Relaxed crystal structures

La2SiO2 (I4/mmm), relaxed in r2SCAN:
{"group": "I4/mmm", "cell": {"a": 3.969, "c": 14.214}, "sites": [["La", "4e", 0, 0, 0.3387], ["Si", "2a", 0, 0, 0], ["O", "4d", 0, 0.5, 0.25]]}

La2SiO2 (I4/mmm), no spin, relaxed in r2SCAN:
{"group": "I4/mmm", "cell": {"a": 3.968, "c": 14.153}, "sites": [["La", "4e", 0, 0, 0.3391], ["Si", "2a", 0, 0, 0], ["O", "4d", 0, 0.5, 0.25]]}
